Relaxed structures: ZrNi2Si3

In ZrNi2Si3, one Si atom in 24 (5-fold site) was replaced by Zn or Sb. All runs used one cell of 48 atoms, in which the atoms and the lattice relaxed.

ZrNi2Si3 (C2/m), relaxed in r2SCAN:
{"group": "C2/m", "cell": {"a": 5.352, "b": 5.351, "c": 11.985, "beta": 102.9}, "sites": [["Ni", "4h", 0, 0.25, 0.5], ["Ni", "4i", 0.0999, 0.5, 0.1994], ["Si", "4i", 0.1954, 0.5, 0.3908], ["Si", "8j", 0.1997, 0.2502, 0.8991], ["Zr", "4i", 0.1497, 0, 0.2993]]}

ZrNi2Si3 (C2/m), relaxed in PBEsol:
{"group": "C2/m", "cell": {"a": 5.328, "b": 5.328, "c": 11.956, "beta": 102.86}, "sites": [["Ni", "4h", 0, 0.25, 0.5], ["Ni", "4i", 0.1001, 0.5, 0.2001], ["Si", "4i", 0.1954, 0.5, 0.3908], ["Si", "8j", 0.1995, 0.2501, 0.8991], ["Zr", "4i", 0.1497, 0, 0.2993]]}

ZrNi2Si3 (C2/m), relaxed in r2SCAN+SOC:
{"group": "C2/m", "cell": {"a": 5.352, "b": 5.352, "c": 11.984, "beta": 102.9}, "sites": [["Ni", "4h", 0, 0.25, 0.5], ["Ni", "4i", 0.0999, 0.5, 0.1994], ["Si", "4i", 0.1954, 0.5, 0.3908], ["Si", "8j", 0.1997, 0.2502, 0.8991], ["Zr", "4i", 0.1497, 0, 0.2993]]}

ZrNi2Si3 (C2/m), relaxed in HSE06:
{"group": "C2/m", "cell": {"a": 5.34, "b": 5.339, "c": 11.953, "beta": 102.9}, "sites": [["Ni", "4h", 0, 0.25, 0.5], ["Ni", "4i", 0.0993, 0.5, 0.1991], ["Si", "4i", 0.1956, 0.5, 0.3912], ["Si", "8j", 0.1994, 0.2497, 0.8991], ["Zr", "4i", 0.1498, 0, 0.2996]]}

Zn substituting for Si (5-fold site) in ZrNi2Si3 (C2/m), 1 in 24, relaxed in r2SCAN:
48
Lattice="-0.0003 -7.572 0.0002 7.572 0.0003 -0.0002 -1.8933 -1.8933 11.7252" pbc="T T T"
Si 1.892 -7.575 1.182
Si 5.682 -7.568 1.181
Si -0.003 -5.68 1.182
Si 3.788 -5.674 1.186
Si 1.897 -3.784 1.186
Si 5.677 -3.791 1.186
Si 0.004 -1.889 1.181
Si 3.781 -1.894 1.186
Ni 1.889 -5.682 2.33
Ni 5.681 -5.682 2.338
Ni 1.89 -1.891 2.338
Ni 5.681 -1.891 2.327
Zr -0.001 -7.572 3.513
Zr 3.786 -7.572 3.504
Zr 0 -3.786 3.504
Zr 3.786 -3.786 3.519
Si 1.89 -5.682 4.569
Si 5.681 -5.681 4.574
Si 1.89 -1.891 4.574
Si 5.681 -1.89 4.568
Ni 3.784 -5.742 5.808
Ni 1.83 -3.787 5.808
Ni 5.742 -3.785 5.808
Ni 3.787 -1.83 5.808
Ni 1.879 -7.571 5.865
Ni 5.692 -7.573 5.865
Ni 0 -5.692 5.865
Ni -0.001 -1.879 5.865
Si 0 -7.572 7.162
Si 3.786 -7.572 7.151
Si 0 -3.786 7.151
Zn 3.786 -3.786 7.16
Zr 1.878 -5.693 8.232
Zr 5.692 -5.693 8.231
Zr 1.878 -1.879 8.231
Zr 5.693 -1.879 8.233
Ni 0.001 -7.571 9.403
Ni 3.786 -7.571 9.388
Ni 0.001 -3.786 9.388
Ni 3.786 -3.786 9.46
Si 1.899 -7.574 10.55
Si 5.672 -7.574 10.548
Si -0.003 -5.672 10.55
Si 5.687 -3.788 10.548
Si -0.002 -1.899 10.548
Si 3.784 -1.885 10.548
Si 3.785 -5.686 10.55
Si 1.885 -3.787 10.55

Zn substituting for Si (5-fold site) in ZrNi2Si3 (C2/m), 1 in 24, relaxed in PBEsol:
48
Lattice="-0.0002 -7.5388 0.0003 7.5388 0.0002 -0.0003 -1.8852 -1.8852 11.6965" pbc="T T T"
Si 1.884 -7.541 1.18
Si 5.656 -7.535 1.179
Si -0.003 -5.655 1.18
Si 3.771 -5.65 1.184
Si 1.888 -3.768 1.184
Si 5.652 -3.773 1.183
Si 0.003 -1.882 1.179
Si 3.765 -1.886 1.183
Ni 1.881 -5.657 2.334
Ni 5.656 -5.657 2.341
Ni 1.882 -1.883 2.341
Ni 5.656 -1.883 2.331
Zr -0.001 -7.539 3.501
Zr 3.769 -7.539 3.496
Zr 0 -3.769 3.496
Zr 3.769 -3.769 3.508
Si 1.881 -5.658 4.559
Si 5.657 -5.657 4.563
Si 1.881 -1.882 4.563
Si 5.657 -1.881 4.557
Ni 3.768 -5.711 5.795
Ni 1.827 -3.771 5.795
Ni 5.711 -3.768 5.795
Ni 3.77 -1.827 5.795
Ni 1.872 -7.539 5.852
Ni 5.667 -7.54 5.852
Ni 0 -5.667 5.852
Ni -0.001 -1.872 5.852
Si 0 -7.539 7.144
Si 3.769 -7.539 7.131
Si 0 -3.77 7.131
Zn 3.769 -3.769 7.146
Zr 1.871 -5.667 8.213
Zr 5.666 -5.667 8.212
Zr 1.871 -1.872 8.212
Zr 5.667 -1.872 8.213
Ni 0 -7.538 9.37
Ni 3.769 -7.538 9.355
Ni 0.001 -3.77 9.355
Ni 3.769 -3.77 9.427
Si 1.89 -7.54 10.523
Si 5.648 -7.54 10.52
Si 3.768 -5.662 10.524
Si -0.002 -5.648 10.523
Si 1.876 -3.77 10.524
Si 5.662 -3.771 10.522
Si -0.002 -1.891 10.52
Si 3.768 -1.877 10.522

Zn substituting for Si (5-fold site) in ZrNi2Si3 (C2/m), 1 in 24, relaxed in HSE06:
48
Lattice="-0.0008 -7.5594 0.0002 7.5594 0.0008 -0.0002 -1.8903 -1.8903 11.6926" pbc="T T T"
Si 1.888 -7.563 1.18
Si 5.673 -7.554 1.177
Si -0.005 -5.671 1.18
Si 3.782 -5.664 1.184
Si 1.894 -3.776 1.184
Si 5.668 -3.784 1.182
Si 0.004 -1.885 1.177
Si 3.774 -1.891 1.182
Ni 1.885 -5.673 2.318
Ni 5.671 -5.673 2.328
Ni 1.886 -1.887 2.328
Ni 5.672 -1.887 2.315
Zr -0.001 -7.56 3.507
Zr 3.779 -7.559 3.492
Zr 0 -3.779 3.492
Zr 3.779 -3.779 3.506
Si 1.887 -5.672 4.56
Si 5.671 -5.671 4.565
Si 1.887 -1.888 4.565
Si 5.672 -1.887 4.558
Ni 3.778 -5.75 5.783
Ni 1.808 -3.781 5.783
Ni 5.751 -3.778 5.782
Ni 3.781 -1.808 5.782
Ni 1.869 -7.559 5.852
Ni 5.688 -7.56 5.851
Ni 0 -5.689 5.852
Ni -0.001 -1.87 5.851
Si -0.001 -7.559 7.142
Si 3.779 -7.559 7.13
Si 0 -3.78 7.13
Zn 3.779 -3.779 7.123
Zr 1.866 -5.693 8.216
Zr 5.692 -5.692 8.215
Zr 1.866 -1.867 8.215
Zr 5.693 -1.866 8.217
Ni 0 -7.558 9.388
Ni 3.779 -7.558 9.366
Ni 0.001 -3.78 9.366
Ni 3.779 -3.78 9.435
Si 1.898 -7.562 10.523
Si 5.66 -7.561 10.521
Si -0.003 -5.66 10.523
Si 3.778 -5.677 10.519
Si 1.881 -3.781 10.519
Si 5.678 -3.781 10.516
Si -0.003 -1.899 10.521
Si 3.778 -1.881 10.516

Sb substituting for Si (5-fold site) in ZrNi2Si3 (C2/m), 1 in 24, relaxed in r2SCAN:
48
Lattice="-0.0008 -7.6164 0.0007 7.6164 0.0008 -0.0007 -1.9053 -1.9053 11.731" pbc="T T T"
Si 1.899 -7.618 1.187
Si 5.714 -7.613 1.187
Si -0.002 -5.717 1.187
Si 3.809 -5.713 1.194
Si 1.903 -3.807 1.194
Si 5.711 -3.81 1.194
Si 0.002 -1.902 1.187
Si 3.806 -1.905 1.194
Ni 1.899 -5.716 2.327
Ni 5.716 -5.716 2.331
Ni 1.9 -1.899 2.331
Ni 5.717 -1.899 2.325
Zr -0.001 -7.617 3.509
Zr 3.807 -7.616 3.486
Zr -0.001 -3.809 3.486
Zr 3.807 -3.808 3.473
Si 1.889 -5.727 4.566
Si 5.725 -5.726 4.568
Si 1.89 -1.891 4.568
Si 5.727 -1.889 4.564
Ni 3.806 -5.863 5.762
Ni 1.753 -3.81 5.762
Ni 5.861 -3.806 5.762
Ni 3.81 -1.754 5.762
Ni 1.867 -7.617 5.883
Ni 5.747 -7.616 5.882
Ni -0.001 -5.749 5.883
Ni 0 -1.869 5.882
Sb 3.807 -3.809 7.096
Si -0.001 -7.617 7.171
Si 3.807 -7.617 7.165
Si -0.001 -3.809 7.165
Zr 1.86 -5.756 8.265
Zr 5.754 -5.755 8.264
Zr 1.86 -1.861 8.264
Zr 5.754 -1.861 8.266
Ni -0.001 -7.617 9.423
Ni 3.805 -7.616 9.403
Ni -0.001 -3.81 9.403
Ni 3.805 -3.81 9.498
Si 1.906 -7.616 10.566
Si 5.706 -7.616 10.562
Si 0 -5.709 10.566
Si 3.807 -5.731 10.568
Si 1.885 -3.809 10.568
Si 5.728 -3.808 10.563
Si 0 -1.909 10.562
Si 3.807 -1.887 10.563

Sb substituting for Si (5-fold site) in ZrNi2Si3 (C2/m), 1 in 24, relaxed in PBEsol:
48
Lattice="-0.0007 -7.581 0.0011 7.581 0.0007 -0.0011 -1.897 -1.897 11.7053" pbc="T T T"
Si 1.891 -7.583 1.185
Si 5.686 -7.578 1.186
Si -0.002 -5.69 1.185
Si 3.791 -5.687 1.192
Si 1.894 -3.789 1.192
Si 5.683 -3.793 1.193
Si 0.002 -1.894 1.186
Si 3.788 -1.897 1.193
Ni 1.891 -5.69 2.33
Ni 5.689 -5.689 2.335
Ni 1.891 -1.891 2.335
Ni 5.69 -1.891 2.329
Zr -0.001 -7.582 3.499
Zr 3.789 -7.581 3.478
Zr -0.001 -3.792 3.478
Zr 3.789 -3.791 3.47
Si 1.877 -5.703 4.555
Si 5.7 -5.702 4.558
Si 1.879 -1.88 4.558
Si 5.702 -1.879 4.554
Ni 3.788 -5.829 5.751
Ni 1.752 -3.792 5.751
Ni 5.827 -3.789 5.75
Ni 3.792 -1.754 5.75
Ni 1.862 -7.582 5.87
Ni 5.716 -7.581 5.87
Ni -0.001 -5.719 5.87
Ni -0.001 -1.864 5.87
Si 3.789 -7.581 7.15
Si -0.001 -3.792 7.15
Sb 3.789 -3.791 7.085
Si -0.001 -7.582 7.156
Zr 1.854 -5.726 8.244
Zr 5.724 -5.726 8.243
Zr 1.854 -1.856 8.243
Zr 5.724 -1.856 8.244
Ni -0.001 -7.582 9.394
Ni 3.787 -7.581 9.374
Ni -0.001 -3.793 9.374
Ni 3.787 -3.793 9.469
Si 1.897 -7.581 10.542
Si 5.68 -7.58 10.537
Si -0.001 -5.683 10.542
Si 3.79 -5.705 10.546
Si 1.876 -3.791 10.546
Si 5.702 -3.791 10.541
Si 0 -1.9 10.537
Si 3.79 -1.879 10.541

Sb substituting for Si (5-fold site) in ZrNi2Si3 (C2/m), 1 in 24, relaxed in r2SCAN+SOC:
48
Lattice="-0.0008 -7.6162 0.0007 7.6162 0.0008 -0.0007 -1.9053 -1.9053 11.7313" pbc="T T T"
Si 1.899 -7.618 1.187
Si 5.714 -7.613 1.187
Si -0.002 -5.716 1.187
Si 3.809 -5.713 1.194
Si 1.903 -3.806 1.194
Si 5.711 -3.81 1.194
Si 0.002 -1.902 1.187
Si 3.806 -1.905 1.194
Ni 1.899 -5.716 2.327
Ni 5.716 -5.716 2.331
Ni 1.899 -1.899 2.331
Ni 5.717 -1.899 2.325
Zr -0.001 -7.617 3.509
Zr 3.807 -7.616 3.486
Zr -0.001 -3.809 3.486
Zr 3.807 -3.808 3.474
Si 1.888 -5.727 4.566
Si 5.725 -5.725 4.568
Si 1.89 -1.891 4.568
Si 5.726 -1.889 4.564
Ni 3.806 -5.862 5.763
Ni 1.753 -3.81 5.763
Ni 5.861 -3.806 5.762
Ni 3.81 -1.755 5.762
Ni 1.867 -7.617 5.883
Ni 5.746 -7.616 5.883
Ni -0.001 -5.749 5.883
Ni 0 -1.869 5.883
Sb 3.807 -3.808 7.096
Si -0.001 -7.617 7.172
Si 3.807 -7.616 7.165
Si -0.001 -3.809 7.165
Zr 1.86 -5.756 8.265
Zr 5.754 -5.755 8.264
Zr 1.86 -1.861 8.264
Zr 5.754 -1.861 8.266
Ni -0.001 -7.616 9.424
Ni 3.805 -7.616 9.403
Ni -0.001 -3.81 9.403
Ni 3.805 -3.81 9.498
Si 1.906 -7.616 10.567
Si 5.706 -7.615 10.562
Si 0 -5.709 10.567
Si 3.807 -5.73 10.569
Si 1.885 -3.808 10.569
Si 5.728 -3.808 10.564
Si 0 -1.909 10.562
Si 3.807 -1.887 10.564

Sb substituting for Si (5-fold site) in ZrNi2Si3 (C2/m), 1 in 24, relaxed in HSE06:
48
Lattice="-0.0005 -7.5976 0.0002 7.5976 0.0005 -0.0002 -1.8999 -1.8999 11.6969" pbc="T T T"
Si 1.896 -7.6 1.185
Si 5.702 -7.595 1.184
Si -0.002 -5.701 1.185
Si 3.8 -5.697 1.19
Si 1.9 -3.797 1.19
Si 5.698 -3.801 1.189
Si 0.002 -1.895 1.184
Si 3.796 -1.899 1.189
Ni 1.894 -5.703 2.318
Ni 5.703 -5.703 2.323
Ni 1.894 -1.895 2.323
Ni 5.703 -1.894 2.316
Zr 0 -7.598 3.51
Zr 3.798 -7.597 3.476
Zr 0 -3.799 3.476
Zr 3.798 -3.799 3.456
Si 1.892 -5.705 4.561
Si 5.704 -5.704 4.564
Si 1.893 -1.893 4.564
Si 5.705 -1.892 4.56
Ni 3.798 -5.879 5.747
Ni 1.718 -3.799 5.747
Ni 5.879 -3.797 5.747
Ni 3.8 -1.719 5.747
Ni 1.843 -7.597 5.869
Ni 5.753 -7.598 5.869
Ni 0 -5.754 5.869
Ni -0.001 -1.844 5.869
Sb 3.798 -3.799 7.037
Si 3.798 -7.597 7.146
Si 0 -3.799 7.146
Si -0.001 -7.598 7.165
Zr 1.866 -5.732 8.236
Zr 5.731 -5.731 8.235
Zr 1.866 -1.866 8.235
Zr 5.731 -1.866 8.237
Ni 0 -7.597 9.404
Ni 3.798 -7.597 9.381
Ni 0.001 -3.8 9.381
Ni 3.798 -3.799 9.455
Si 1.903 -7.598 10.535
Si 5.694 -7.598 10.532
Si -0.001 -5.694 10.535
Si 3.797 -5.712 10.534
Si 1.885 -3.8 10.534
Si 5.712 -3.8 10.53
Si -0.001 -1.904 10.532
Si 3.797 -1.885 10.53
